Relaxed structures from a DFT study of a Si dangling bond (backed by three Si) near the interface of SiO2 on Si(001)

They can include metastable forms and reference structures, such as a clean host or a free molecule. Learned potentials proposed many of the starting structures, and made any amorphous part.

A reaction's end (H7O86Si166, charge +1), relaxed in r2SCAN:
259
Lattice="12.1738 0 0 0 12.1738 0 -0.3008 0.1299 29.8115" pbc="T T T"
O 0.975 8.284 0.01
O 5.97 6.07 0.097
Si 9.383 11.235 0.102
O 3.834 1.359 0.186
Si 2.472 8.924 0.397
Si 2.299 0.861 0.507
O 10.439 10.065 0.466
Si 4.483 5.548 0.634
Si 11.724 7.656 0.614
Si 7.134 10.562 0.616
Si 5.304 1.909 0.679
Si 7.454 6.627 0.654
Si 9.468 3.259 0.901
O 9.919 0.279 1.023
Si 11.848 3.814 1.06
Si 2.345 10.952 1.677
Si 3.536 7.337 1.827
Si 6.129 0.073 1.909
Si 7.208 8.592 1.926
Si 10.918 9.421 1.92
Si 1.237 2.383 1.969
Si 8.399 4.986 2.034
Si 12.124 5.872 2.042
Si 4.843 3.727 2.054
Si 9.657 1.372 2.212
Si 4.192 11.557 3.143
Si 5.337 8.014 3.244
Si 0.529 10.416 3.151
Si 1.797 6.662 3.284
Si 9.043 9.101 3.322
Si 7.798 0.687 3.436
Si 11.575 1.842 3.435
Si 2.975 3.154 3.35
Si 6.643 4.284 3.414
Si 10.228 5.552 3.404
Si 3.572 1.21 4.574
Si 5.999 6.185 4.644
Si 1.137 8.567 4.558
Si 4.766 9.808 4.633
Si 10.876 3.703 4.725
Si 2.377 4.927 4.74
Si 8.452 10.967 4.667
Si -0.022 12.127 4.697
Si 7.218 2.487 4.791
Si 9.655 7.367 4.765
Si 1.791 0.623 6.017
Si 5.351 1.84 6.033
Si 11.532 7.98 6.024
Si 2.945 9.167 5.982
Si 6.607 10.376 6.015
Si 10.274 11.583 6.031
Si 9.066 3.077 6.097
Si 0.533 4.318 6.063
Si 4.215 5.539 6.053
Si 7.806 6.739 6.064
Si 9.678 1.234 7.408
Si 1.151 2.462 7.377
Si 4.785 3.682 7.391
Si 8.435 4.913 7.424
Si -0.066 6.148 7.403
Si 3.575 7.364 7.389
Si 7.215 8.567 7.413
Si 10.892 9.776 7.411
Si 2.362 10.974 7.386
Si 5.998 12.198 7.388
Si 7.831 0.644 8.744
Si 2.964 3.086 8.748
Si 11.502 1.865 8.752
Si 6.606 4.282 8.768
Si 10.277 5.531 8.758
Si 1.761 6.737 8.758
Si 5.397 7.948 8.775
Si 9.053 9.16 8.77
Si 0.536 10.404 8.763
Si 4.178 11.585 8.752
Si -0.07 0.061 10.126
Si 3.567 1.254 10.101
Si 7.239 2.466 10.122
Si 10.903 3.701 10.115
Si 2.378 4.907 10.12
Si 5.992 6.103 10.142
Si 9.645 7.319 10.138
Si 1.127 8.558 10.102
Si 4.789 9.775 10.122
Si 8.44 11.003 10.11
Si 1.751 0.668 11.491
Si 5.397 1.853 11.455
Si 9.067 3.112 11.475
Si 0.573 4.285 11.481
Si 4.174 5.504 11.529
Si 7.821 6.69 11.514
Si 11.483 7.935 11.466
Si 2.952 9.146 11.451
Si 6.613 10.404 11.47
Si 10.263 11.634 11.465
Si 5.999 0.057 12.838
Si 9.682 1.305 12.831
Si -0.03 6.109 12.82
Si 7.19 8.556 12.798
Si 10.834 9.774 12.778
Si 2.337 10.968 12.779
Si 1.191 2.491 12.9
Si 4.811 3.646 12.858
Si 8.45 4.874 12.926
Si 3.535 7.355 12.864
Si 8.992 9.206 14.131
Si 0.502 10.33 14.1
Si 4.144 11.559 14.144
Si 7.831 0.755 14.171
Si 11.499 1.909 14.219
Si 10.36 5.519 14.197
Si 5.376 7.985 14.178
Si 3.055 3.018 14.296
Si 6.582 4.233 14.29
Si 1.739 6.703 14.262
Si 9.722 7.409 15.447
Si 8.371 11.073 15.449
Si -0.098 12.16 15.426
Si 5.978 6.17 15.503
Si 3.595 1.109 15.64
Si 10.927 3.717 15.645
Si 2.508 4.896 15.613
Si 1.052 8.553 15.571
Si 4.777 9.79 15.564
Si 7.153 2.398 15.76
Si 7.946 6.596 16.665
Si 10.283 11.448 16.734
Si 1.775 0.113 16.818
Si 2.831 9.362 16.833
Si 6.444 10.933 16.794
Si 8.895 3.558 16.898
Si 0.685 4.329 16.939
Si 11.251 8.471 16.902
Si 5.541 1.055 17.015
Si 4.307 5.578 17.031
O 8.297 5.069 17.141
O 10.736 9.968 17.267
O 2.325 10.832 17.334
O 0.4 5.792 17.597
H 4.798 4.351 17.73
H 10.039 0.165 17.9
O 7.848 7.628 17.924
O 1.256 0.777 18.21
O 1.041 3.364 18.209
O 3.065 8.431 18.175
O 6.892 10.164 18.188
O 9.243 3.104 18.434
O 11.347 7.851 18.41
Si 4.14 7.307 18.667
Si 11.716 6.349 18.848
Si 7.028 8.679 18.829
O 10.378 5.471 18.995
O 5.534 8.081 18.973
Si 1.582 2.102 19.06
Si 4.607 1.352 19.218
O 3.194 2.193 19.248
Si 9.674 4.153 19.605
O 4.333 12.024 19.814
O 3.707 6.724 20.143
O 5.614 2.147 20.21
O 0.435 6.33 20.174
O 7.829 8.812 20.222
O 8.395 4.642 20.434
O 0.787 1.984 20.466
O 10.762 3.424 20.513
H 2.137 11.005 20.586
O 6.056 5.715 20.792
O 10.587 0.875 21.141
O 7.998 1.482 21.075
H 2.407 7.981 21.112
O 8.706 11.152 21.122
Si 3.467 11.384 21.055
Si 11.534 2.199 21.195
Si 4.696 6.353 21.395
Si 6.551 2.038 21.524
Si 7.263 4.93 21.524
Si 8.12 9.704 21.541
Si 9.103 0.446 21.644
Si 0.542 6.937 21.664
O 4.211 10.087 21.675
O 1.723 8.03 21.787
O 11.318 7.643 22.044
O 6.73 3.526 22.136
O 3.354 0.336 22.218
O 5.067 7.691 22.212
O 3.99 5.24 22.327
O 6.724 9.82 22.337
O 9.204 9.047 22.524
O 5.867 1.078 22.649
O 0.769 5.667 22.643
Si 5.236 9.253 22.592
O 11.77 2.646 22.734
O 7.772 5.858 22.753
Si 4.339 1.132 23.213
O 3.891 2.678 23.166
O 9.956 4.57 23.2
Si 10.397 8.235 23.215
O 9.013 0.533 23.262
Si 3.863 4.224 23.579
Si 8.947 5.659 23.847
Si 10.987 3.511 23.855
O 9.741 7.039 24.102
Si 1.066 5.297 24.177
O 11.302 9.139 24.22
O 4.973 9.419 24.193
O 2.443 4.486 24.294
O 11.285 0.234 24.459
Si 9.836 0.934 24.582
O 4.242 0.46 24.695
O -0.108 4.325 24.744
O 5.027 4.503 24.681
O 10.082 2.521 24.755
O 1.14 6.657 25.034
O 1.687 12.004 24.965
O 4.776 7.043 25.157
O 8.366 5.125 25.251
Si 5.419 8.497 25.451
O 7.048 8.47 25.608
Si 0.207 12.155 25.603
Si 3.076 0.114 25.762
Si 11.178 9.372 25.825
O 9.055 0.442 25.89
Si 4.919 5.601 25.864
O 9.581 9.419 26.078
O -0.252 10.746 26.299
Si 1.108 7.371 26.477
O 2.25 8.519 26.507
O 0.29 1.312 26.574
O 11.854 8.131 26.641
Si 8.069 9.25 26.602
O 2.89 1.411 26.733
Si 7.729 5.064 26.722
O 3.289 11.018 26.742
O 3.65 5.217 26.775
O 6.253 5.715 26.763
O 7.453 10.736 26.814
O 4.81 8.986 26.877
O 7.464 3.531 27.154
Si 3.313 9.484 27.246
Si 8.275 12.079 27.171
Si 1.532 1.923 27.46
H 10.731 3.409 27.524
H 10.961 4.11 27.609
O 1.362 6.204 27.601
O 1.698 3.544 27.676
O 7.259 1.011 27.756
Si 2.451 4.999 27.82
O 8.709 5.858 27.753
O 8.184 8.468 28.015
Si 7.272 2.501 28.369
O 9.328 11.729 28.354
Si 8.729 7.138 28.772
O 3.015 9.374 28.842
O 1.261 1.179 28.885
O 5.893 2.615 29.225
H 6.05 10.481 29.182
O 8.553 2.784 29.325
O 3.138 5.158 29.287
O 10.266 7.38 29.319

A reaction's end (H7O86Si166, charge +1), relaxed in r2SCAN:
259
Lattice="12.1738 0 0 0 12.1738 0 -0.3008 0.1299 29.8115" pbc="T T T"
H 2.695 4.371 0.122
O 5.99 6.069 0.104
Si 9.377 11.253 0.094
O 3.807 1.432 0.194
Si 2.466 8.969 0.39
Si 2.267 0.921 0.528
O 10.431 10.088 0.465
Si 11.742 7.683 0.634
Si 7.131 10.57 0.61
Si 5.306 1.912 0.679
Si 11.917 3.915 0.737
Si 7.509 6.631 0.666
Si 4.585 5.602 0.8
Si 9.566 3.279 0.885
O 9.898 0.306 0.998
Si 2.335 10.988 1.68
Si 6.126 0.076 1.913
Si 1.128 2.428 1.946
Si 3.517 7.386 1.851
Si 7.223 8.599 1.923
Si 10.92 9.44 1.915
Si 8.437 4.97 2.029
Si 12.112 5.876 1.988
Si 4.855 3.698 2.107
Si 9.678 1.391 2.208
Si 4.188 11.563 3.143
Si 0.523 10.424 3.16
Si 2.921 3.139 3.329
Si 1.768 6.641 3.275
Si 5.359 8.017 3.251
Si 9.057 9.099 3.328
Si 7.817 0.692 3.424
Si 6.68 4.296 3.428
Si 10.261 5.559 3.395
Si 11.587 1.788 3.451
Si 1.134 8.561 4.547
Si 3.56 1.215 4.568
Si 4.763 9.812 4.634
Si 10.887 3.682 4.699
Si 2.376 4.921 4.735
Si 6.007 6.184 4.655
Si 8.452 10.966 4.666
Si -0.036 12.114 4.723
Si 7.222 2.477 4.793
Si 9.662 7.351 4.762
Si 1.789 0.612 6.023
Si 5.344 1.837 6.025
Si 4.214 5.531 6.049
Si 11.532 7.975 6.023
Si 2.941 9.16 5.977
Si 6.609 10.373 6.014
Si 10.27 11.561 6.046
Si 9.077 3.074 6.086
Si 0.529 4.308 6.055
Si 7.816 6.741 6.068
Si 9.678 1.229 7.404
Si 1.151 2.456 7.375
Si 4.786 3.677 7.389
Si 8.438 4.905 7.42
Si -0.065 6.139 7.397
Si 3.575 7.358 7.385
Si 7.213 8.564 7.415
Si 10.887 9.761 7.42
Si 2.367 10.969 7.386
Si 5.995 12.197 7.384
Si 7.831 0.639 8.74
Si 2.964 3.08 8.747
Si 11.502 1.858 8.75
Si 6.609 4.274 8.765
Si 10.278 5.524 8.755
Si 1.76 6.729 8.754
Si 5.396 7.942 8.773
Si 9.051 9.148 8.777
Si 0.538 10.396 8.762
Si 4.18 11.575 8.754
Si -0.069 0.054 10.123
Si 3.568 1.247 10.098
Si 7.239 2.459 10.121
Si 10.903 3.694 10.113
Si 2.378 4.901 10.118
Si 5.992 6.095 10.138
Si 9.642 7.307 10.141
Si 1.128 8.551 10.099
Si 4.79 9.767 10.124
Si 8.44 10.998 10.108
Si 2.953 9.138 11.45
Si 1.751 0.661 11.488
Si 5.397 1.845 11.454
Si 9.067 3.104 11.474
Si 0.572 4.278 11.479
Si 4.175 5.496 11.527
Si 7.819 6.681 11.515
Si 11.483 7.927 11.464
Si 6.615 10.396 11.47
Si 10.263 11.626 11.463
Si 9.683 1.296 12.828
Si -0.031 6.103 12.819
Si 7.191 8.548 12.798
Si 10.834 9.766 12.776
Si 2.336 10.961 12.776
Si 5.999 12.223 12.837
Si 1.19 2.483 12.897
Si 4.812 3.638 12.857
Si 8.448 4.866 12.925
Si 3.535 7.348 12.863
Si 8.992 9.197 14.131
Si 0.503 10.322 14.097
Si 4.143 11.549 14.141
Si 7.832 0.747 14.17
Si 11.499 1.9 14.217
Si 10.357 5.514 14.195
Si 5.376 7.977 14.178
Si 3.054 3.009 14.293
Si 6.582 4.226 14.289
Si 1.74 6.695 14.261
Si 8.371 11.066 15.448
Si -0.097 12.151 15.424
Si 5.977 6.163 15.505
Si 9.721 7.402 15.451
Si 3.593 1.099 15.635
Si 10.924 3.709 15.64
Si 2.508 4.886 15.609
Si 1.053 8.545 15.57
Si 4.774 9.78 15.565
Si 7.155 2.393 15.758
Si 7.944 6.59 16.669
Si 10.283 11.442 16.732
Si 1.777 0.1 16.815
Si 2.83 9.349 16.838
Si 6.441 10.927 16.791
Si 8.895 3.553 16.9
Si 0.681 4.321 16.928
Si 11.253 8.467 16.901
Si 5.542 1.051 17.005
Si 4.305 5.565 17.031
O 8.298 5.064 17.148
O 10.736 9.962 17.27
O 2.325 10.82 17.339
O 0.396 5.786 17.584
H 4.798 4.338 17.727
H 10.04 0.16 17.898
O 7.841 7.621 17.93
O 1.258 0.768 18.207
O 1.028 3.359 18.203
O 3.06 8.415 18.183
O 6.88 10.157 18.188
O 9.248 3.103 18.438
O 11.356 7.849 18.411
Si 4.136 7.29 18.673
Si 11.723 6.345 18.839
Si 7.018 8.674 18.829
Si 1.579 2.098 19.049
O 10.384 5.472 19.001
O 5.526 8.071 18.983
Si 4.607 1.363 19.2
O 3.191 2.198 19.236
Si 9.679 4.153 19.605
O 4.341 12.037 19.806
O 5.609 2.168 20.194
O 0.454 6.319 20.159
O 3.711 6.703 20.156
O 7.813 8.815 20.226
O 8.403 4.645 20.44
O 0.788 1.978 20.457
O 10.764 3.425 20.521
H 2.152 10.997 20.582
O 6.068 5.726 20.811
Si 3.473 11.406 21.048
O 10.582 0.875 21.136
O 7.988 1.474 21.051
H 2.419 7.981 21.106
O 8.707 11.148 21.138
Si 11.537 2.194 21.188
Si 4.706 6.359 21.411
Si 6.548 2.043 21.502
Si 7.273 4.929 21.531
Si 8.126 9.696 21.544
Si 9.097 0.452 21.637
Si 0.57 6.912 21.651
O 4.236 10.132 21.697
O 1.734 8.022 21.781
O 6.734 3.522 22.133
O 11.342 7.591 22.062
O 3.334 0.382 22.188
O 5.059 7.711 22.211
O 4.029 5.254 22.381
O 6.745 9.809 22.37
O 9.228 9.021 22.494
O 5.853 1.09 22.626
O 0.836 5.63 22.611
Si 5.244 9.268 22.602
O 11.785 2.631 22.73
O 7.784 5.841 22.773
Si 4.33 1.146 23.198
O 3.886 2.696 23.218
O 9.985 4.568 23.198
Si 10.411 8.215 23.207
O 8.999 0.571 23.253
Si 3.891 4.242 23.632
Si 11.011 3.503 23.85
Si 8.97 5.646 23.854
O 9.748 7.035 24.11
Si 1.087 5.305 24.161
O 11.306 9.134 24.207
O 4.959 9.416 24.203
O 11.266 0.211 24.438
O 2.488 4.547 24.377
Si 9.829 0.94 24.577
O 4.242 0.432 24.661
O -0.072 4.319 24.729
O 10.113 2.52 24.764
O 5.047 4.49 24.754
O 1.682 11.984 24.926
O 1.111 6.692 24.983
O 4.779 7.036 25.181
O 8.412 5.099 25.263
Si 5.422 8.5 25.455
O 7.048 8.481 25.595
Si 0.202 12.132 25.567
Si 3.074 12.259 25.721
Si 11.168 9.371 25.809
O 9.039 0.448 25.878
Si 4.986 5.617 25.909
O 9.575 9.429 26.059
O -0.246 10.734 26.282
Si 1.099 7.394 26.429
O 0.287 1.283 26.543
O 2.257 8.515 26.493
O 11.847 8.132 26.63
Si 8.068 9.255 26.597
O 2.892 1.379 26.697
Si 7.789 5.062 26.74
O 3.288 11.001 26.707
O 6.333 5.766 26.77
O 7.449 10.739 26.815
O 3.777 5.247 26.936
O 4.816 8.978 26.885
O 7.466 3.543 27.171
Si 3.318 9.481 27.241
Si 8.271 12.087 27.169
Si 1.532 1.878 27.418
O 1.383 6.191 27.524
O 1.712 3.519 27.552
Si 2.416 4.964 27.703
O 7.262 1.022 27.761
O 8.779 5.846 27.763
O 8.189 8.449 27.994
O 9.33 11.728 28.34
Si 7.288 2.508 28.389
Si 8.77 7.142 28.768
O 3.019 9.387 28.832
O 1.268 1.213 28.87
H -0.131 4.298 29.145
O 5.891 2.625 29.227
H 6.037 10.477 29.183
O 8.56 2.791 29.34
O 10.291 7.42 29.313
O 2.981 5.02 29.351
O 0.686 8.446 29.806

A reaction's end (H7O86Si166, charge +1), relaxed in r2SCAN:
259
Lattice="12.1738 0 0 0 12.1738 0 -0.3008 0.1299 29.8115" pbc="T T T"
O 0.977 8.281 0.009
O 5.973 6.067 0.095
Si 9.386 11.232 0.1
O 3.838 1.357 0.183
Si 2.475 8.922 0.396
Si 2.303 0.859 0.504
O 10.443 10.063 0.465
Si 4.486 5.545 0.632
Si 11.727 7.654 0.612
Si 7.137 10.559 0.615
Si 5.308 1.906 0.679
Si 7.457 6.625 0.652
Si 9.471 3.257 0.902
O 9.921 0.277 1.021
Si 11.85 3.812 1.062
Si 2.349 10.95 1.675
Si 3.539 7.334 1.825
Si 6.132 0.07 1.909
Si 7.211 8.589 1.924
Si 10.922 9.418 1.919
Si 1.241 2.381 1.967
Si 8.401 4.985 2.034
Si 12.127 5.87 2.043
Si 4.845 3.724 2.053
Si 9.659 1.369 2.211
Si 0.532 10.415 3.15
Si 4.195 11.554 3.142
Si 5.34 8.012 3.242
Si 2.978 3.152 3.349
Si 1.8 6.66 3.283
Si 9.046 9.098 3.321
Si 7.8 0.684 3.436
Si 11.577 1.841 3.433
Si 6.646 4.282 3.413
Si 10.23 5.551 3.403
Si 3.576 1.208 4.573
Si 6.002 6.183 4.644
Si 1.14 8.566 4.557
Si 4.769 9.806 4.632
Si 10.879 3.701 4.724
Si 2.38 4.926 4.739
Si 8.455 10.964 4.666
Si -0.019 12.126 4.695
Si 7.221 2.485 4.79
Si 9.658 7.365 4.765
Si 1.795 0.621 6.015
Si 5.354 1.838 6.032
Si 11.535 7.978 6.023
Si 2.948 9.165 5.981
Si 6.61 10.374 6.014
Si 10.278 11.581 6.03
Si 9.069 3.075 6.096
Si 0.537 4.316 6.061
Si 4.219 5.537 6.052
Si 7.809 6.737 6.063
Si 9.682 1.232 7.407
Si 1.154 2.46 7.376
Si 4.789 3.68 7.39
Si 8.438 4.911 7.423
Si -0.063 6.146 7.402
Si 3.579 7.362 7.388
Si 7.218 8.565 7.412
Si 10.896 9.774 7.41
Si 2.365 10.973 7.384
Si 6.001 12.196 7.387
Si 7.834 0.642 8.743
Si 2.968 3.084 8.747
Si 11.505 1.864 8.751
Si 6.609 4.28 8.767
Si 10.28 5.529 8.757
Si 1.764 6.735 8.757
Si 5.401 7.946 8.774
Si 9.056 9.159 8.769
Si 0.54 10.402 8.762
Si 4.181 11.583 8.751
Si -0.066 0.059 10.125
Si 3.571 1.252 10.1
Si 7.243 2.464 10.121
Si 10.906 3.7 10.114
Si 2.381 4.905 10.119
Si 5.995 6.101 10.141
Si 9.648 7.317 10.137
Si 1.131 8.556 10.101
Si 4.792 9.773 10.122
Si 8.444 11.002 10.109
Si 1.755 0.666 11.49
Si 5.4 1.852 11.454
Si 9.071 3.11 11.474
Si 0.576 4.283 11.48
Si 4.178 5.502 11.528
Si 7.825 6.689 11.513
Si 11.486 7.933 11.466
Si 2.955 9.144 11.45
Si 6.616 10.402 11.469
Si 10.266 11.632 11.464
Si 6.002 0.055 12.837
Si 9.686 1.303 12.83
Si -0.027 6.108 12.819
Si 7.193 8.555 12.797
Si 10.837 9.772 12.777
Si 2.34 10.967 12.778
Si 1.194 2.489 12.899
Si 4.815 3.644 12.857
Si 8.453 4.873 12.925
Si 3.538 7.354 12.863
Si 8.995 9.204 14.13
Si 0.506 10.329 14.099
Si 4.147 11.558 14.143
Si 7.835 0.753 14.17
Si 11.503 1.908 14.218
Si 10.363 5.517 14.196
Si 5.379 7.984 14.177
Si 3.058 3.017 14.296
Si 6.586 4.231 14.288
Si 1.743 6.702 14.261
Si 9.726 7.407 15.446
Si 8.374 11.072 15.448
Si -0.095 12.159 15.425
Si 5.981 6.168 15.502
Si 3.598 1.107 15.639
Si 10.931 3.716 15.644
Si 2.511 4.895 15.612
Si 1.055 8.551 15.57
Si 4.78 9.788 15.563
Si 7.156 2.396 15.759
Si 7.949 6.594 16.664
Si 10.286 11.447 16.733
Si 1.778 0.111 16.817
Si 2.834 9.36 16.832
Si 6.447 10.932 16.793
Si 8.898 3.556 16.897
Si 0.688 4.328 16.938
Si 11.254 8.469 16.901
Si 5.544 1.054 17.014
Si 4.31 5.576 17.03
O 8.301 5.067 17.14
O 10.739 9.966 17.266
O 2.328 10.83 17.333
O 0.403 5.79 17.597
H 4.801 4.35 17.728
H 10.042 0.163 17.899
O 7.851 7.627 17.922
O 1.259 0.775 18.209
O 1.044 3.362 18.208
O 3.068 8.429 18.174
O 6.894 10.162 18.187
O 9.247 3.103 18.433
O 11.35 7.849 18.409
Si 4.142 7.305 18.666
Si 11.719 6.348 18.848
Si 7.031 8.678 18.828
O 10.382 5.469 18.996
O 5.537 8.08 18.972
Si 1.584 2.1 19.059
Si 4.609 1.351 19.217
O 3.196 2.191 19.248
Si 9.676 4.151 19.604
O 4.335 12.022 19.812
O 3.709 6.722 20.142
O 5.617 2.145 20.209
O 0.44 6.329 20.174
O 7.832 8.81 20.221
O 8.396 4.64 20.432
O 0.789 1.983 20.465
O 10.763 3.422 20.514
H 2.139 11.004 20.585
O 6.057 5.712 20.791
O 10.59 0.873 21.141
O 8.001 1.48 21.075
H 2.408 7.979 21.113
O 8.708 11.149 21.119
Si 3.469 11.383 21.053
Si 11.537 2.197 21.195
Si 4.698 6.351 21.395
Si 6.554 2.036 21.522
Si 7.265 4.928 21.522
Si 8.123 9.702 21.539
Si 9.106 0.443 21.643
Si 0.545 6.933 21.665
O 4.213 10.085 21.673
O 1.728 8.022 21.793
O 11.321 7.64 22.044
O 6.733 3.523 22.135
O 3.356 0.334 22.216
O 5.069 7.689 22.211
O 3.991 5.238 22.326
O 6.726 9.818 22.335
O 9.207 9.046 22.522
O 5.87 1.076 22.647
O 0.768 5.661 22.642
Si 5.238 9.251 22.59
O 11.774 2.644 22.733
O 7.775 5.856 22.751
Si 4.341 1.13 23.212
O 3.893 2.676 23.166
O 9.959 4.569 23.199
Si 10.399 8.233 23.214
O 9.015 0.528 23.261
Si 3.864 4.222 23.578
Si 8.95 5.657 23.845
Si 10.988 3.509 23.854
O 9.742 7.038 24.101
Si 1.067 5.294 24.176
O 11.304 9.137 24.219
O 4.976 9.418 24.192
O 2.444 4.484 24.294
O 11.287 0.232 24.457
Si 9.837 0.931 24.58
O 4.245 0.457 24.694
O -0.107 4.322 24.746
O 5.029 4.502 24.679
O 10.082 2.518 24.751
O 1.14 6.654 25.033
O 1.69 12.002 24.962
O 8.367 5.122 25.249
O 4.78 7.042 25.154
Si 5.422 8.496 25.449
O 7.051 8.469 25.607
Si 0.21 12.152 25.6
Si 3.078 0.111 25.76
Si 11.18 9.37 25.823
O 9.057 0.439 25.888
Si 4.922 5.601 25.861
O 9.584 9.418 26.077
O -0.248 10.744 26.297
Si 1.11 7.369 26.475
O 2.253 8.515 26.505
O 0.293 1.309 26.57
O 11.856 8.129 26.64
Si 8.072 9.249 26.601
O 2.893 1.409 26.731
Si 7.732 5.062 26.72
O 3.29 11.015 26.739
O 3.653 5.218 26.773
O 6.256 5.714 26.76
O 7.455 10.733 26.815
O 4.813 8.984 26.874
O 7.465 3.529 27.152
Si 3.316 9.482 27.244
Si 8.279 12.077 27.171
Si 1.534 1.921 27.456
H 11.064 4.055 27.511
O 1.363 6.2 27.598
H 10.676 3.441 27.673
O 1.701 3.543 27.671
O 7.265 1.01 27.757
Si 2.454 4.997 27.818
O 8.711 5.855 27.75
O 8.187 8.465 28.014
Si 7.277 2.5 28.368
O 9.332 11.725 28.353
Si 8.732 7.135 28.77
O 3.017 9.372 28.839
O 1.264 1.179 28.882
O 5.899 2.613 29.227
H 6.052 10.478 29.182
O 8.561 2.787 29.321
O 3.141 5.156 29.284
O 10.268 7.378 29.318
